Relaxed structures: C2/c Y2MoO6(010) on P21/c TaON(100)

1 cell of Y2MoO6(010) on 3 of TaON(100), with [001] along [001]; the film is strained by −2.0% and −3.5% in the plane and +2.2% along its normal. The learned potential PET-MAD placed the film on the substrate, for up to three pairs of terminations. DFT then relaxed up to 6 Å on each side of the interface, with the rest of the substrate held and the rest of the film rigid, and the same atoms of each slab alone.

The strained slab of C2/c Y2MoO6(010) alone (16 Mo, 96 O and 32 Y atoms), relaxed in r2SCAN+rVV10:
144
Lattice="0 5.1739 0 -15.094 0 0 0 0 35.84" pbc="T T F"
O -3.527 0.556 6.965
O -13.793 0.869 7.045
O -11.135 2.869 7.045
O -6.303 3.191 6.964
O -9.07 0.932 7.227
O -0.764 2.805 7.23
Y -4.918 1.871 7.847
Y -2.377 4.434 8.005
Y -7.46 4.478 8.005
Mo -14.806 1.75 8.183
Mo -10.123 1.985 8.181
Y -12.466 4.455 8.257
O -0.952 0.67 8.954
O -8.882 3.062 8.955
O -10.981 0.672 9.101
O -13.949 3.063 9.105
O -6.054 0.553 9.178
O -3.787 3.192 9.18
O -13.612 0.533 9.65
O -11.318 3.202 9.649
O -3.344 0.642 9.836
O -6.495 3.103 9.836
O -8.409 0.455 9.971
O -1.429 3.282 9.972
Mo -7.287 1.695 10.643
Mo -2.555 2.047 10.647
Y -4.921 4.459 10.725
Y -12.468 1.871 11.041
Y -9.921 4.239 10.975
Y -15.014 4.674 10.976
O -1.36 1.247 11.705
O -8.482 2.492 11.704
O -6.108 1.038 11.805
O -3.736 2.707 11.807
O -11.077 0.509 12.05
O -13.858 3.231 12.053
O -13.856 0.646 12.499
O -11.079 3.094 12.499
O -3.717 0.092 12.656
O -6.125 3.656 12.661
O -1.371 3.829 12.823
O -8.474 5.081 12.823
Y -12.466 4.459 13.47
Y -9.91 1.669 13.571
Y -15.024 2.069 13.573
Y -4.924 1.872 13.765
Mo -7.257 4.299 13.884
Mo -2.59 4.615 13.878
O -1.399 0.603 14.607
O -8.442 3.128 14.607
O -6.506 0.52 14.735
O -3.341 3.224 14.734
O -11.358 0.599 14.927
O -13.581 3.148 14.926
O -3.808 0.597 15.223
O -6.036 3.145 15.225
O -14.057 0.526 15.415
O -10.886 3.223 15.414
O -8.947 0.603 15.541
O -0.897 3.131 15.543
Mo -14.804 4.301 16.264
Mo -10.137 4.616 16.27
Y -12.471 1.872 16.385
Y -2.364 1.668 16.576
Y -7.479 2.071 16.577
Y -4.92 4.458 16.678
O -8.919 3.827 17.326
O -0.927 5.081 17.327
O -11.261 0.092 17.495
O -13.677 3.657 17.489
O -6.309 0.64 17.667
O -3.533 3.1 17.667
O -3.533 0.513 18.092
O -6.309 3.227 18.091
O -13.672 1.069 18.271
O -11.264 2.679 18.266
O -8.918 1.242 18.433
O -0.927 2.494 18.433
Y -4.919 1.872 19.079
Y -2.363 4.256 19.181
Y -7.477 4.656 19.183
Y -12.471 4.459 19.375
Mo -14.804 1.712 19.494
Mo -10.137 2.029 19.488
O -0.894 0.541 20.217
O -8.946 3.19 20.217
O -10.888 0.637 20.344
O -14.053 3.107 20.345
O -6.034 0.561 20.536
O -3.811 3.186 20.537
O -13.583 0.558 20.835
O -11.355 3.184 20.833
O -3.339 0.636 21.024
O -6.51 3.113 21.024
O -8.444 0.544 21.152
O -1.4 3.19 21.151
Mo -7.257 1.714 21.873
Mo -2.59 2.029 21.88
Y -4.924 4.459 21.995
Y -9.91 4.255 22.186
Y -15.026 4.658 22.187
Y -12.467 1.871 22.288
O -1.372 1.24 22.936
O -8.474 2.494 22.937
O -6.129 1.07 23.099
O -3.714 2.679 23.105
O -11.08 0.513 23.277
O -13.857 3.227 23.276
O -13.857 0.636 23.688
O -11.07 3.091 23.712
O -3.721 0.135 23.904
O -6.116 3.679 23.951
O -1.348 3.825 24.106
O -8.455 5.1 24.062
Y -12.482 4.435 24.709
Y -9.892 1.653 24.763
Y -15.024 2.029 24.784
Y -4.897 1.953 24.998
Mo -7.257 4.342 25.149
Mo -2.571 4.67 25.115
O -8.388 3.054 25.752
O -1.299 0.548 25.925
O -6.423 0.601 25.917
O -3.321 3.33 25.978
O -11.15 0.443 26.106
O -13.549 2.94 26.102
O -3.724 0.753 26.445
O -13.772 0.232 26.545
O -6.035 3.267 26.576
O -10.879 3.093 26.737
O -8.731 0.362 26.809
O -0.855 3.076 27.134
Y -12.383 1.657 27.487
Mo -14.563 4.107 27.615
Mo -10.032 4.48 27.557
Y -7.457 1.985 27.663
Y -2.111 1.247 27.945
Y -4.913 4.75 27.889
O -0.218 0.188 28.626
O -8.932 3.506 28.563
O -11.009 0.196 28.716
O -13.501 3.246 28.732
O -6.055 1.05 28.802
O -3.096 4.909 28.894

The interface (16 Mo, 48 N, 144 O, 48 Ta and 32 Y atoms), relaxed in r2SCAN+rVV10:
288
Lattice="0 5.1739 0 -15.094 0 0 0 0 56" pbc="T T F"
O -13.925 0.209 7.294
O -8.894 0.209 7.294
O -3.862 0.209 7.294
O -13.745 2.797 7.294
O -8.714 2.797 7.294
O -3.683 2.797 7.294
Ta -12.937 1.401 8.436
Ta -7.905 1.401 8.436
Ta -2.874 1.401 8.436
Ta -14.736 3.987 8.439
Ta -9.705 3.987 8.439
Ta -4.674 3.987 8.439
N -11.327 0.172 9.027
N -6.296 0.172 9.027
N -1.264 0.172 9.027
N -11.315 2.757 9.029
N -6.283 2.757 9.029
N -1.252 2.757 9.029
N -13.799 0.059 9.781
N -8.768 0.059 9.781
N -3.737 0.059 9.781
N -13.874 2.645 9.782
N -8.843 2.645 9.782
N -3.812 2.645 9.782
Ta -10.34 1.399 10.396
Ta -5.309 1.399 10.396
Ta -0.277 1.399 10.396
Ta -12.301 3.986 10.394
Ta -7.27 3.986 10.394
Ta -2.238 3.986 10.394
O -11.699 2.288 11.522
O -6.667 2.288 11.522
O -1.636 2.288 11.522
O -10.943 4.875 11.521
O -5.911 4.875 11.521
O -0.88 4.875 11.521
O -14.236 1.373 12.175
O -9.205 1.373 12.175
O -4.174 1.373 12.175
O -13.435 3.96 12.173
O -8.403 3.96 12.173
O -3.372 3.96 12.173
Ta -12.803 2.242 13.278
Ta -7.772 2.242 13.278
Ta -2.74 2.242 13.278
Ta -14.869 4.829 13.278
Ta -9.838 4.829 13.278
Ta -4.807 4.829 13.278
N -11.352 0.995 14.01
N -6.321 0.995 14.01
N -1.29 0.995 14.01
N -11.289 3.582 14.01
N -6.257 3.582 14.01
N -1.226 3.582 14.01
N -13.804 0.886 14.569
N -8.773 0.886 14.569
N -3.742 0.886 14.569
N -13.868 3.473 14.569
N -8.837 3.473 14.569
N -3.805 3.473 14.569
Ta -10.287 2.226 15.3
Ta -5.256 2.226 15.3
Ta -0.225 2.226 15.3
Ta -12.354 4.813 15.3
Ta -7.322 4.813 15.3
Ta -2.291 4.813 15.3
O -10.926 0.496 16.424
O -5.895 0.496 16.424
O -0.864 0.496 16.424
O -11.715 3.083 16.424
O -6.683 3.083 16.424
O -1.652 3.083 16.424
O -14.23 2.208 17.042
O -9.199 2.208 17.042
O -4.168 2.208 17.042
O -13.442 4.795 17.042
O -8.411 4.795 17.042
O -3.379 4.795 17.042
Ta -14.869 0.478 18.166
Ta -9.838 0.478 18.166
Ta -4.807 0.478 18.166
Ta -12.803 3.065 18.166
Ta -7.772 3.065 18.166
Ta -2.74 3.065 18.166
N -11.352 1.818 18.898
N -6.321 1.818 18.898
N -1.29 1.818 18.898
N -11.289 4.405 18.898
N -6.257 4.405 18.898
N -1.226 4.405 18.898
N -13.804 1.709 19.457
N -8.773 1.709 19.457
N -3.742 1.709 19.457
N -13.868 4.296 19.457
N -8.837 4.296 19.457
N -3.805 4.296 19.457
Ta -12.354 0.463 20.188
Ta -7.322 0.463 20.188
Ta -2.291 0.463 20.188
Ta -10.287 3.049 20.188
Ta -5.256 3.049 20.188
Ta -0.225 3.049 20.188
O -10.925 1.3 21.319
O -5.898 1.316 21.305
O -0.854 1.318 21.301
O -11.715 3.895 21.313
O -6.692 3.902 21.302
O -1.661 3.905 21.301
O -13.434 0.446 21.937
O -8.434 0.43 21.942
O -3.383 0.451 21.92
O -14.226 3.034 21.934
O -9.21 3.017 21.941
O -4.165 3.032 21.93
Ta -14.857 1.319 23.049
Ta -4.797 1.308 23.038
Ta -7.801 3.884 23.041
Ta -9.86 1.263 23.09
Ta -12.802 3.886 23.064
Ta -2.745 3.905 23.05
N -6.264 0.044 23.718
N -1.226 0.069 23.727
N -6.321 2.634 23.741
N -1.312 2.642 23.726
N -11.365 2.6 23.778
N -11.279 5.165 23.824
N -13.873 5.13 24.344
N -3.836 5.157 24.339
N -8.744 2.516 24.353
N -13.806 2.557 24.378
N -3.753 2.568 24.372
N -8.832 5.098 24.398
Ta -7.261 1.285 25.027
Ta -2.26 1.335 25.02
Ta -5.294 3.873 25.021
Ta -12.405 1.258 25.108
Ta -10.298 3.778 25.075
Ta -0.282 3.927 25.097
O -10.736 2.01 26.106
O -0.809 2.133 26.123
O -1.797 4.845 26.093
O -5.851 2.162 26.171
O -6.639 4.794 26.156
O -11.666 4.505 26.299
O -14.622 4.35 26.831
O -12.971 1.407 26.944
O -4.332 4.222 26.904
O -8.118 1.653 26.984
O -9.249 4.116 27.034
O -3.065 1.877 27.082
Y -10.782 0.69 27.871
Y -0.751 0.679 27.855
Y -13.188 3.328 27.902
Y -5.801 0.651 27.969
Mo -8.265 3.046 28.125
Mo -3.517 3.246 28.165
O -2.021 4.053 28.749
O -7.263 4.352 28.883
O -14.532 2.039 29.124
O -9.595 2.355 29.116
O -4.431 2.095 29.239
O -12.176 4.747 29.203
O -7.055 1.902 29.404
O -4.547 4.593 29.428
O -11.903 2.216 29.684
O -14.87 4.535 29.692
O -1.74 1.701 29.81
O -9.853 4.821 29.857
Mo -0.67 3.099 30.407
Mo -11.003 3.566 30.531
Y -13.411 0.774 30.657
Y -3.32 0.545 30.88
Y -8.42 1.003 30.905
Y -5.838 3.313 30.864
O -1.91 3.884 31.461
O -14.64 2.537 31.685
O -9.863 2.757 31.662
O -12.189 4.17 31.727
O -7.245 4.699 31.891
O -4.489 1.962 31.971
O -4.504 4.538 32.349
O -7.226 2.136 32.354
O -12.206 1.563 32.531
O -14.615 5.127 32.535
O -9.86 0.125 32.697
O -1.87 1.377 32.698
Y -5.862 0.755 33.344
Y -3.305 3.139 33.446
Y -8.42 3.54 33.448
Y -13.414 3.342 33.64
Mo -0.652 0.595 33.758
Mo -11.079 0.912 33.752
O -9.889 2.074 34.482
O -1.837 4.598 34.481
O -14.996 1.99 34.61
O -11.831 4.694 34.609
O -4.753 2.069 34.801
O -6.977 4.618 34.8
O -12.298 2.067 35.097
O -14.525 4.616 35.099
O -7.452 1.996 35.289
O -4.281 4.694 35.288
O -2.343 2.074 35.415
O -9.387 4.601 35.417
Mo -8.2 0.597 36.138
Mo -3.533 0.913 36.145
Y -5.866 3.343 36.259
Y -10.853 3.138 36.45
Y -0.875 3.541 36.451
Y -13.41 0.755 36.552
O -2.314 0.123 37.2
O -9.417 1.377 37.201
O -4.657 1.563 37.369
O -7.072 5.127 37.363
O -14.799 2.11 37.541
O -12.022 4.57 37.541
O -12.023 1.983 37.967
O -14.799 4.697 37.966
O -7.068 2.54 38.145
O -4.659 4.15 38.141
O -2.313 2.712 38.307
O -9.417 3.964 38.307
Y -13.409 3.342 38.954
Y -10.852 0.552 39.056
Y -0.873 0.953 39.058
Y -5.867 0.755 39.25
Mo -8.2 3.182 39.368
Mo -3.533 3.499 39.362
O -9.384 2.011 40.091
O -2.342 4.661 40.092
O -4.284 2.107 40.218
O -7.449 4.577 40.22
O -14.524 2.031 40.41
O -12.3 4.656 40.411
O -6.978 2.029 40.709
O -4.751 4.654 40.707
O -11.828 2.107 40.898
O -14.999 4.583 40.899
O -1.84 2.014 41.027
O -9.89 4.661 41.025
Mo -0.652 3.184 41.748
Mo -11.079 3.5 41.755
Y -13.413 0.756 41.869
Y -3.306 0.551 42.06
Y -8.422 0.955 42.061
Y -5.863 3.341 42.162
O -9.861 2.711 42.81
O -1.87 3.964 42.811
O -14.619 2.54 42.973
O -12.204 4.15 42.979
O -4.475 1.984 43.151
O -7.252 4.697 43.151
O -7.255 2.108 43.586
O -4.473 4.572 43.585
O -12.227 1.586 43.825
O -14.596 5.102 43.829
O -9.852 0.125 43.932
O -1.879 1.377 43.933
Y -5.862 0.754 44.595
Y -3.323 3.129 44.661
Y -8.402 3.553 44.664
Y -13.413 3.343 44.898
Mo -0.685 0.581 44.989
Mo -11.046 0.928 44.984
O -9.916 2.157 45.661
O -1.81 4.52 45.664
O -14.997 1.995 45.793
O -11.824 4.691 45.796
O -4.722 2.093 45.992
O -7.001 4.591 45.994
O -12.281 2.072 46.453
O -14.54 4.614 46.457
O -7.363 1.953 46.559
O -4.36 4.731 46.552
O -2.278 1.941 46.701
O -9.441 4.73 46.705
Y -5.86 3.341 47.374
Mo -8.22 0.646 47.481
Mo -3.506 0.861 47.481
Y -10.886 3.315 47.617
Y -0.845 3.366 47.619
Y -13.41 0.753 47.791
O -9.285 1.696 48.429
O -2.451 4.979 48.434
O -4.521 1.748 48.613
O -7.198 4.943 48.614
O -14.782 2.083 48.686
O -12.056 4.583 48.69

The strained slab of C2/c Y2MoO6(010) alone (16 Mo, 96 O and 32 Y atoms), relaxed in r2SCAN+rVV10:
144
Lattice="0 5.1739 0 -15.094 0 0 0 0 35.84" pbc="T T F"
O -12.051 1.983 7.004
O -14.828 4.617 7.003
O -7.217 2.304 7.085
O -4.559 4.304 7.084
O -2.497 2.364 7.267
O -9.283 4.24 7.269
Y -13.437 3.303 7.886
Y -10.896 0.693 8.045
Y -0.885 0.737 8.044
Mo -8.23 3.185 8.223
Mo -3.548 3.42 8.221
Y -5.889 0.716 8.297
O -9.471 2.105 8.993
O -2.306 4.496 8.995
O -4.406 2.108 9.143
O -7.373 4.498 9.144
O -14.571 1.984 9.217
O -12.304 4.622 9.219
O -7.037 1.968 9.689
O -4.742 4.638 9.689
O -11.861 2.073 9.875
O -15.012 4.535 9.875
O -1.833 1.887 10.01
O -9.947 4.716 10.012
Mo -0.709 3.127 10.682
Mo -11.072 3.479 10.686
Y -13.438 0.717 10.764
Y -3.343 0.497 11.015
Y -8.436 0.932 11.015
Y -5.889 3.303 11.08
O -9.876 2.679 11.744
O -1.904 3.924 11.743
O -14.624 2.47 11.844
O -12.252 4.139 11.846
O -4.499 1.941 12.09
O -7.28 4.663 12.092
O -7.277 2.078 12.539
O -4.5 4.526 12.539
O -12.233 1.524 12.696
O -14.641 5.088 12.7
O -9.886 0.087 12.862
O -1.896 1.338 12.862
Y -5.888 0.716 13.509
Y -3.332 3.101 13.611
Y -8.446 3.501 13.613
Y -13.44 3.304 13.805
Mo -0.679 0.556 13.923
Mo -11.106 0.873 13.917
O -9.915 2.035 14.647
O -1.863 4.559 14.646
O -15.022 1.952 14.775
O -11.857 4.655 14.773
O -4.78 2.03 14.966
O -7.003 4.58 14.965
O -12.324 2.029 15.262
O -14.551 4.577 15.264
O -7.479 1.958 15.454
O -4.307 4.655 15.453
O -2.369 2.035 15.58
O -9.413 4.562 15.582
Mo -8.226 0.558 16.303
Mo -3.559 0.874 16.31
Y -5.893 3.304 16.424
Y -10.879 3.1 16.615
Y -0.901 3.503 16.616
Y -13.436 0.716 16.717
O -2.34 0.085 17.365
O -9.443 1.339 17.366
O -4.683 1.524 17.534
O -7.098 5.089 17.528
O -14.825 2.071 17.706
O -12.048 4.532 17.706
O -12.049 1.944 18.132
O -14.825 4.658 18.131
O -7.094 2.501 18.31
O -4.686 4.111 18.305
O -2.339 2.674 18.472
O -9.443 3.925 18.472
Y -13.435 3.303 19.119
Y -10.879 0.514 19.221
Y -0.899 0.914 19.223
Y -5.893 0.717 19.414
Mo -8.226 3.143 19.533
Mo -3.559 3.46 19.527
O -9.41 1.972 20.256
O -2.368 4.622 20.257
O -4.31 2.068 20.383
O -7.475 4.539 20.385
O -14.55 1.993 20.575
O -12.327 4.617 20.576
O -7.004 1.99 20.874
O -4.777 4.615 20.872
O -11.855 2.068 21.063
O -15.025 4.545 21.064
O -1.866 1.975 21.192
O -9.916 4.622 21.19
Mo -0.679 3.146 21.913
Mo -11.106 3.461 21.92
Y -13.44 0.717 22.034
Y -3.332 0.513 22.225
Y -8.448 0.916 22.226
Y -5.889 3.303 22.327
O -9.887 2.672 22.975
O -1.896 3.925 22.976
O -14.645 2.502 23.138
O -12.23 4.111 23.144
O -4.501 1.945 23.316
O -7.278 4.659 23.316
O -4.499 4.534 23.75
O -7.281 2.07 23.751
O -12.254 1.547 23.99
O -14.622 5.063 23.994
O -9.878 0.086 24.097
O -1.905 1.339 24.098
Y -5.888 0.716 24.76
Y -3.349 3.091 24.826
Y -8.429 3.514 24.829
Mo -11.072 0.89 25.149
Y -13.44 3.304 25.063
Mo -0.711 0.543 25.154
O -9.943 2.118 25.826
O -1.836 4.482 25.829
O -15.024 1.956 25.958
O -11.85 4.652 25.961
O -4.748 2.054 26.157
O -7.027 4.553 26.159
O -12.308 2.033 26.618
O -14.566 4.575 26.622
O -7.389 1.914 26.724
O -4.386 4.693 26.717
O -2.304 1.902 26.866
O -9.467 4.691 26.87
Y -5.886 3.303 27.539
Mo -8.246 0.608 27.646
Mo -3.532 0.822 27.646
Y -10.912 3.277 27.781
Y -0.871 3.328 27.784
Y -13.436 0.715 27.956
O -9.311 1.658 28.594
O -2.477 4.941 28.599
O -4.548 1.71 28.778
O -7.224 4.904 28.779
O -14.808 2.045 28.851
O -12.082 4.545 28.855
